Relaxed structures from a DFT study of an interstitial O2 molecule in amorphous In-Ga-Zn oxide (In:Ga:Zn = 1:3:2)

They can include metastable forms and reference structures, such as a clean host or a free molecule. Learned potentials proposed many of the starting structures, and made any amorphous part.

A periodic cell (Ga36In12O98Zn24, charge -2), relaxed in HSE06:
170
Lattice="12.8426 0 0 0 12.8426 0 0 0 12.8426" pbc="T T T"
In 2.227 3.119 0.095
O 8.347 11.866 0.171
Ga 5.947 2.873 0.289
Ga 10.155 12.157 0.261
O 7.067 1.383 0.352
Zn 10.178 7.722 0.375
O 3.991 8.642 0.436
In 8.85 2.602 0.469
Zn 0.115 5.814 0.463
In 3.494 6.478 0.474
O 6.377 9.877 0.485
O 7.307 4.063 0.64
Zn 12.077 2.773 0.666
O 0.805 12.068 0.728
O 10.47 3.772 0.893
O 1.569 6.937 1.103
O 2.241 1.318 1.196
O 4.404 2.998 1.233
O 0.695 4.081 1.285
In 7.386 6.068 1.274
O 11.348 6.497 1.345
O 9.772 9.37 1.329
In 4.503 10.576 1.349
Zn 0.704 8.523 1.377
Ga 7.171 12.687 1.445
Zn 7.841 9.508 1.745
O 10.826 12.015 1.939
O 5.366 12.522 1.917
Zn 4.1 1.178 1.959
Ga 10.538 5.08 2.193
O 4.154 5.75 2.29
O 7.069 7.776 2.348
O 8.956 1.49 2.411
O 12.715 9.89 2.406
Ga 1.128 11.29 2.376
Ga 10.898 10.194 2.458
O 2.736 10.473 2.534
Zn 1.072 1.572 2.738
O 11.949 1.895 2.675
O 8.802 5.314 2.707
O 7.764 11.48 2.753
Ga 10.598 0.721 2.94
Zn 5.083 4.061 2.88
Zn 0.687 4.82 3.083
O 6.292 2.492 3.265
O 5.191 9.712 3.293
O 1.155 12.632 3.627
O 11.567 4.663 3.723
O 3.472 1.641 3.81
Ga 8.006 2.1 3.891
Ga 3.326 6.133 3.855
O 1.512 6.359 3.878
Zn 5.997 7.903 3.91
Zn 6.132 11.268 3.932
O 1.15 3.119 4.015
O 10.259 10.15 4.145
O 6.32 5.264 4.202
Ga 8.144 5.109 4.438
Zn 12.097 2.909 4.536
In 3.475 9.723 4.474
Zn 8.891 11.578 4.463
O 10.247 0.21 4.62
O 3.784 4.425 4.556
Ga 2.639 0.078 4.697
O 4.472 12.234 4.717
In 5.386 1.285 4.763
O 4.042 7.568 4.767
O 11.877 7.59 4.795
O 8.705 3.401 4.976
O 7.421 0.841 5.097
Ga 0.853 7.634 5.068
O 1.528 9.328 5.067
Ga 2.634 3.046 5.154
Zn 11.16 5.845 5.263
O 9.269 6.204 5.385
Ga 10.99 9.078 5.399
O 7.103 8.14 5.534
O 7.286 11.022 5.484
Ga 5.417 4.639 5.752
O 2.5 11.47 5.939
O 2.295 1.334 6.014
O 5.075 2.81 6.158
Zn 11.123 0.241 6.345
O 4.749 9.986 6.273
Ga 8.574 7.518 6.42
Ga 0.865 10.775 6.441
O 12.047 2.285 6.46
O 12.189 9.772 6.543
O 1.502 6.952 6.635
Ga 6.532 9.549 6.609
Zn 3.499 7.306 6.739
O 9.709 8.911 6.689
O 1.896 3.67 6.814
O 7.005 4.807 6.794
Ga 4.222 11.686 6.762
Zn 8.141 3.249 6.915
O 12.015 5.15 6.859
O 5.435 0.221 7.033
O 4.48 5.64 7.002
O 12.816 12.41 6.987
In 7.564 12.602 6.985
Ga 1.062 2.014 7.2
O 9.589 12.357 7.26
Ga 11.406 3.627 7.693
Ga 5.366 1.92 7.784
Ga 0.557 5.946 7.832
Zn 9.634 10.527 7.866
O 6.115 8.203 8.034
O 7.541 10.554 7.951
O 7.222 1.86 8.066
O 9.624 3.587 8.124
Zn 3.285 4.45 8.058
O 8.503 6.809 8.161
In 6.367 6.099 8.28
Zn 12.354 9.011 8.336
O 3.332 8.25 8.41
O 1.102 10.33 8.361
O 3.71 11.536 8.539
O 4.184 2.865 8.806
Ga 2.827 9.946 8.832
O 1.088 1.364 8.905
O 12.402 7.188 8.872
O 1.857 5.366 9.016
In 0.09 12.25 9.081
O 12.302 3.692 9.248
O 8.702 7.791 9.203
O 11.198 10.365 9.208
In 7.068 9.277 9.555
O 4.804 5.878 9.655
Ga 9.095 4.214 9.788
O 11.525 0.904 9.876
Ga 4.239 7.634 9.902
Zn 7.246 1.485 10.047
O 7.495 5.169 10.024
O 5.402 0.792 10.094
Ga 0.015 2.249 10.178
O 8.562 0.042 10.323
Ga 11.627 6.586 10.437
Ga 4.309 2.211 10.512
O 10.175 5.495 10.504
O 3.462 9.885 10.532
O 6.306 10.983 10.596
In 4.453 11.775 10.568
Ga 9.972 1.129 10.735
O 8.869 2.664 10.833
Ga 1.883 5.784 10.773
O 5.795 8.184 10.789
Ga 10.517 9.736 10.796
O 8.723 9.932 10.808
Zn 8.612 6.688 10.864
O 1.036 12.104 10.976
Zn 5.817 5.196 11.168
O 2.895 7.278 11.17
Ga 7.861 11.483 11.293
O 5.542 3.262 11.386
O 0.169 5.882 11.394
O 10.966 8.072 11.371
O 2.911 1.647 11.499
O 0.344 2.401 11.964
O 2.861 4.824 12.035
Zn 2.547 9.075 11.971
O 11.158 11.075 11.992
Ga 0.165 11.038 12.195
O 0.745 9.361 12.439
Ga 2.148 0.146 12.461
O 3.638 11.868 12.527
O 10.296 1.086 12.591
Ga 5.748 8.318 12.612
O 8.418 7.118 12.67
O 5.633 6.4 12.794
